Relaxed structures from a DFT study of CpH adsorbed on Mo(321)

They can include metastable forms and reference structures, such as a clean host or a free molecule. Learned potentials proposed many of the starting structures, and made any amorphous part.

A slab (C5H6Mo66), relaxed in rev-vdW-DF2 with the first 30 atoms held:
77
Lattice="9.9571 0 0 -1.9914 11.1768 0 0 0 25" pbc="T T F"
Mo 0 0 6
Mo 7.966 1.863 6
Mo 5.974 3.726 6
Mo 3.983 5.588 6
Mo 1.991 7.451 6
Mo 0 9.314 6
Mo 2.987 0.532 6.841
Mo 0.996 2.395 6.841
Mo 8.961 4.258 6.841
Mo 6.97 6.121 6.841
Mo 4.978 7.983 6.841
Mo 2.987 9.846 6.841
Mo 5.974 1.065 7.683
Mo 3.983 2.927 7.683
Mo 1.991 4.79 7.683
Mo 0 6.653 7.683
Mo 7.966 8.516 7.683
Mo 5.974 10.379 7.683
Mo 8.961 1.597 8.525
Mo 6.97 3.46 8.525
Mo 4.978 5.322 8.525
Mo 2.987 7.185 8.525
Mo 0.996 9.048 8.525
Mo -0.996 10.911 8.525
Mo 3.983 0.266 9.366
Mo 1.991 2.129 9.366
Mo 0 3.992 9.366
Mo 7.966 5.854 9.366
Mo 5.974 7.717 9.366
Mo 3.983 9.58 9.366
Mo 6.996 0.784 10.222
Mo 5 2.656 10.22
Mo 3.012 4.518 10.216
Mo 1.013 6.382 10.21
Mo -0.975 8.24 10.212
Mo 6.981 10.114 10.224
Mo 7.999 3.155 11.05
Mo 0.032 1.312 11.081
Mo 6.019 5.032 11.074
Mo 4.028 6.892 11.066
Mo 2.032 8.755 11.068
Mo 0.035 10.625 11.065
Mo 3.022 1.845 11.897
Mo 1.047 3.695 11.899
Mo -0.956 5.555 11.906
Mo 7.006 7.419 11.902
Mo 5.008 9.3 11.919
Mo 3.008 11.157 11.859
Mo 5.979 2.373 12.723
Mo 8.014 9.787 12.748
Mo 4.006 4.258 12.776
Mo 2.02 6.11 12.762
Mo 0.031 7.963 12.762
Mo 7.99 0.526 12.85
Mo 0.962 1.034 13.516
Mo 6.936 4.826 13.491
Mo 4.967 6.66 13.496
Mo 2.967 8.516 13.479
Mo 0.991 10.394 13.477
Mo 8.92 2.966 13.562
Mo 3.935 1.603 14.229
Mo 2.002 3.463 14.208
Mo -0.009 5.326 14.221
Mo 7.948 7.164 14.244
Mo 6.026 9.014 14.23
Mo 3.901 10.927 14.265
C 8.98 1.148 15.016
C 7.95 0.041 15.262
H 0.057 0.804 15.37
C 8.48 2.396 15.657
H 6.475 10.335 15.777
C 6.798 0.652 16.001
H 6.34 2.813 16.01
C 7.133 2.113 16.33
H 9.214 2.902 16.297
H 6.409 0.04 16.832
H 7.235 2.238 17.424

A slab (C5H6Mo66), relaxed in rev-vdW-DF2 with the first 30 atoms held:
77
Lattice="9.9571 0 0 -1.9914 11.1768 0 0 0 25" pbc="T T F"
Mo 0 0 6
Mo 7.966 1.863 6
Mo 5.974 3.726 6
Mo 3.983 5.588 6
Mo 1.991 7.451 6
Mo 0 9.314 6
Mo 2.987 0.532 6.841
Mo 0.996 2.395 6.841
Mo 8.961 4.258 6.841
Mo 6.97 6.121 6.841
Mo 4.978 7.983 6.841
Mo 2.987 9.846 6.841
Mo 5.974 1.065 7.683
Mo 3.983 2.927 7.683
Mo 1.991 4.79 7.683
Mo 0 6.653 7.683
Mo 7.966 8.516 7.683
Mo 5.974 10.379 7.683
Mo 8.961 1.597 8.525
Mo 6.97 3.46 8.525
Mo 4.978 5.322 8.525
Mo 2.987 7.185 8.525
Mo 0.996 9.048 8.525
Mo -0.996 10.911 8.525
Mo 3.983 0.266 9.366
Mo 1.991 2.129 9.366
Mo 0 3.992 9.366
Mo 7.966 5.854 9.366
Mo 5.974 7.717 9.366
Mo 3.983 9.58 9.366
Mo 6.995 0.797 10.219
Mo 5.001 2.661 10.222
Mo 3.007 4.516 10.219
Mo 1.01 6.377 10.22
Mo -0.975 8.253 10.211
Mo 6.991 10.116 10.212
Mo 0.042 1.317 11.07
Mo 8.006 3.16 11.059
Mo 6.009 5.035 11.069
Mo 4.016 6.887 11.075
Mo 2.029 8.76 11.069
Mo 0.039 10.618 11.067
Mo -0.987 5.59 11.849
Mo 3.031 1.845 11.906
Mo 1.018 3.726 11.927
Mo 6.99 7.463 11.872
Mo 5.018 9.297 11.904
Mo 3.025 11.159 11.899
Mo 7.998 0.521 12.776
Mo 6.005 2.384 12.768
Mo 4 4.23 12.788
Mo 2.018 6.106 12.781
Mo 0.014 7.94 12.774
Mo 7.986 9.825 12.772
Mo 6.969 4.848 13.424
Mo 0.991 1.084 13.476
Mo 8.98 2.948 13.524
Mo 4.959 6.696 13.477
Mo 2.954 8.545 13.475
Mo 0.966 10.396 13.488
Mo 3.985 1.547 14.234
Mo 5.971 9.017 14.231
Mo 3.956 10.886 14.216
Mo 2.012 3.416 14.258
Mo 7.981 7.193 14.257
Mo -0.03 5.285 14.366
C 9.166 3.76 15.919
H 9.012 2.664 15.955
H 7.161 4.697 16.041
C 0.54 4.288 16.266
C -1.03 6.015 16.335
H 1.423 3.675 16.545
C 8.145 4.714 16.549
C 0.374 5.69 16.538
H 8.553 6.98 16.721
H 1.161 6.387 16.818
H 7.961 4.496 17.625

A slab (C5H6Mo66), relaxed in rev-vdW-DF2 with the first 30 atoms held:
77
Lattice="9.9571 0 0 -1.9914 11.1768 0 0 0 25" pbc="T T F"
Mo 0 0 6
Mo 7.966 1.863 6
Mo 5.974 3.726 6
Mo 3.983 5.588 6
Mo 1.991 7.451 6
Mo 0 9.314 6
Mo 2.987 0.532 6.841
Mo 0.996 2.395 6.841
Mo 8.961 4.258 6.841
Mo 6.97 6.121 6.841
Mo 4.978 7.983 6.841
Mo 2.987 9.846 6.841
Mo 5.974 1.065 7.683
Mo 3.983 2.927 7.683
Mo 1.991 4.79 7.683
Mo 0 6.653 7.683
Mo 7.966 8.516 7.683
Mo 5.974 10.379 7.683
Mo 8.961 1.597 8.525
Mo 6.97 3.46 8.525
Mo 4.978 5.322 8.525
Mo 2.987 7.185 8.525
Mo 0.996 9.048 8.525
Mo -0.996 10.911 8.525
Mo 3.983 0.266 9.366
Mo 1.991 2.129 9.366
Mo 0 3.992 9.366
Mo 7.966 5.854 9.366
Mo 5.974 7.717 9.366
Mo 3.983 9.58 9.366
Mo 6.99 0.796 10.22
Mo 4.995 2.654 10.218
Mo 3.01 4.518 10.214
Mo 1.014 6.374 10.219
Mo -0.975 8.256 10.217
Mo 6.995 10.111 10.212
Mo 7.996 3.173 11.027
Mo 0.034 1.304 11.057
Mo 6.011 5.028 11.072
Mo 4.017 6.893 11.07
Mo 2.023 8.757 11.067
Mo 0.024 10.639 11.094
Mo 3.033 1.846 11.908
Mo 1.023 3.705 11.912
Mo -0.986 5.586 11.868
Mo 7.013 7.447 11.894
Mo 5.021 9.287 11.898
Mo 3.031 11.146 11.891
Mo 8 0.507 12.735
Mo 6.016 2.374 12.758
Mo 4.014 4.25 12.783
Mo 2.007 6.095 12.779
Mo 0.029 7.938 12.78
Mo 7.997 9.846 12.794
Mo 8.986 2.963 13.506
Mo 6.96 4.849 13.453
Mo 4.949 6.689 13.483
Mo 2.956 8.522 13.485
Mo 0.99 10.392 13.479
Mo 0.966 1.132 13.664
Mo 4.035 1.544 14.197
Mo 7.962 7.154 14.226
Mo 5.948 9.018 14.222
Mo 3.98 10.861 14.205
Mo 2.043 3.463 14.26
Mo -0.056 5.267 14.326
C 9.586 1.96 15.575
C 9.232 3.403 15.769
H 8.865 1.206 15.897
C 1.074 1.785 15.853
C 0.539 4.128 16.142
H 1.409 0.845 16.309
H 8.297 3.615 16.297
H 2.621 3.33 16.446
C 1.537 3.057 16.597
H 0.462 4.997 16.82
H 1.468 2.896 17.69

A slab (C5H6Mo66), relaxed in rev-vdW-DF2 with the first 30 atoms held:
77
Lattice="9.9571 0 0 -1.9914 11.1768 0 0 0 25" pbc="T T F"
Mo 0 0 6
Mo 7.966 1.863 6
Mo 5.974 3.726 6
Mo 3.983 5.588 6
Mo 1.991 7.451 6
Mo 0 9.314 6
Mo 2.987 0.532 6.841
Mo 0.996 2.395 6.841
Mo 8.961 4.258 6.841
Mo 6.97 6.121 6.841
Mo 4.978 7.983 6.841
Mo 2.987 9.846 6.841
Mo 5.974 1.065 7.683
Mo 3.983 2.927 7.683
Mo 1.991 4.79 7.683
Mo 0 6.653 7.683
Mo 7.966 8.516 7.683
Mo 5.974 10.379 7.683
Mo 8.961 1.597 8.525
Mo 6.97 3.46 8.525
Mo 4.978 5.322 8.525
Mo 2.987 7.185 8.525
Mo 0.996 9.048 8.525
Mo -0.996 10.911 8.525
Mo 3.983 0.266 9.366
Mo 1.991 2.129 9.366
Mo 0 3.992 9.366
Mo 7.966 5.854 9.366
Mo 5.974 7.717 9.366
Mo 3.983 9.58 9.366
Mo 6.993 0.794 10.217
Mo 4.999 2.66 10.22
Mo 3.007 4.516 10.218
Mo 1.011 6.378 10.222
Mo -0.976 8.247 10.214
Mo 6.992 10.114 10.214
Mo 0.042 1.311 11.069
Mo 8.001 3.161 11.067
Mo 6.008 5.035 11.07
Mo 4.017 6.891 11.068
Mo 2.027 8.759 11.066
Mo 0.039 10.615 11.072
Mo 3.025 1.846 11.903
Mo 1.017 3.725 11.924
Mo -0.993 5.592 11.886
Mo 6.987 7.456 11.875
Mo 5.018 9.296 11.9
Mo 3.022 11.159 11.906
Mo 7.988 0.506 12.77
Mo 5.991 2.386 12.773
Mo 3.983 4.24 12.792
Mo 2.018 6.118 12.755
Mo 0.021 7.932 12.78
Mo 7.99 9.82 12.769
Mo 6.957 4.849 13.442
Mo 0.982 1.092 13.477
Mo 8.939 2.913 13.467
Mo 4.963 6.693 13.482
Mo 2.96 8.542 13.471
Mo 0.969 10.393 13.484
Mo 3.968 1.562 14.226
Mo 5.968 9.009 14.221
Mo 3.948 10.879 14.22
Mo 1.978 3.462 14.264
Mo 8.009 7.196 14.292
Mo -0.141 5.261 14.366
C 1.004 4.613 16.212
H 1.589 6.759 16.195
C -0.336 4.035 16.348
C -0.597 6.356 16.34
H 9.388 2.972 16.426
C 8.678 5.085 16.442
H 1.885 4.023 16.543
H 7.602 4.947 16.55
C 0.882 6.077 16.688
H -1.065 7.289 16.691
H 1.032 6.151 17.788

A slab (C5H6Mo66), relaxed in rev-vdW-DF2 with the first 30 atoms held:
77
Lattice="9.9571 0 0 -1.9914 11.1768 0 0 0 25" pbc="T T F"
Mo 0 0 6
Mo 7.966 1.863 6
Mo 5.974 3.726 6
Mo 3.983 5.588 6
Mo 1.991 7.451 6
Mo 0 9.314 6
Mo 2.987 0.532 6.841
Mo 0.996 2.395 6.841
Mo 8.961 4.258 6.841
Mo 6.97 6.121 6.841
Mo 4.978 7.983 6.841
Mo 2.987 9.846 6.841
Mo 5.974 1.065 7.683
Mo 3.983 2.927 7.683
Mo 1.991 4.79 7.683
Mo 0 6.653 7.683
Mo 7.966 8.516 7.683
Mo 5.974 10.379 7.683
Mo 8.961 1.597 8.525
Mo 6.97 3.46 8.525
Mo 4.978 5.322 8.525
Mo 2.987 7.185 8.525
Mo 0.996 9.048 8.525
Mo -0.996 10.911 8.525
Mo 3.983 0.266 9.366
Mo 1.991 2.129 9.366
Mo 0 3.992 9.366
Mo 7.966 5.854 9.366
Mo 5.974 7.717 9.366
Mo 3.983 9.58 9.366
Mo 6.995 0.793 10.214
Mo 4.998 2.655 10.221
Mo 3.006 4.513 10.213
Mo 1.019 6.385 10.214
Mo -0.975 8.24 10.22
Mo 6.988 10.112 10.222
Mo 6.002 5.034 11.024
Mo 0.023 1.325 11.095
Mo 8.005 3.169 11.078
Mo 4.031 6.891 11.079
Mo 2.031 8.763 11.066
Mo 0.032 10.619 11.071
Mo 3.019 1.828 11.897
Mo 1.043 3.703 11.898
Mo -0.96 5.574 11.887
Mo 7.003 7.431 11.905
Mo 5.024 9.302 11.9
Mo 3.028 11.148 11.897
Mo 5.98 2.377 12.732
Mo 2.049 6.125 12.747
Mo 7.987 0.534 12.792
Mo 4.003 4.238 12.751
Mo 0.02 7.966 12.787
Mo 7.996 9.81 12.783
Mo 0.967 1.1 13.491
Mo 6.95 4.804 13.502
Mo 4.974 6.699 13.475
Mo 2.968 8.545 13.485
Mo 0.961 10.387 13.49
Mo 8.909 3.002 13.669
Mo 3.962 1.545 14.205
Mo 2.002 3.427 14.204
Mo -0.011 5.319 14.209
Mo 5.968 9.043 14.229
Mo 3.949 10.88 14.22
Mo 7.958 7.166 14.327
C 7.504 3.721 15.573
C 6.626 4.903 15.725
H 7.125 2.728 15.829
C 8.892 4.111 15.901
H 5.588 4.731 16.023
C 8.871 5.612 16.141
H 7.071 7.036 16.206
C 7.417 5.964 16.464
H -0.478 3.476 16.571
H -0.335 5.995 16.846
H 7.234 5.973 17.558
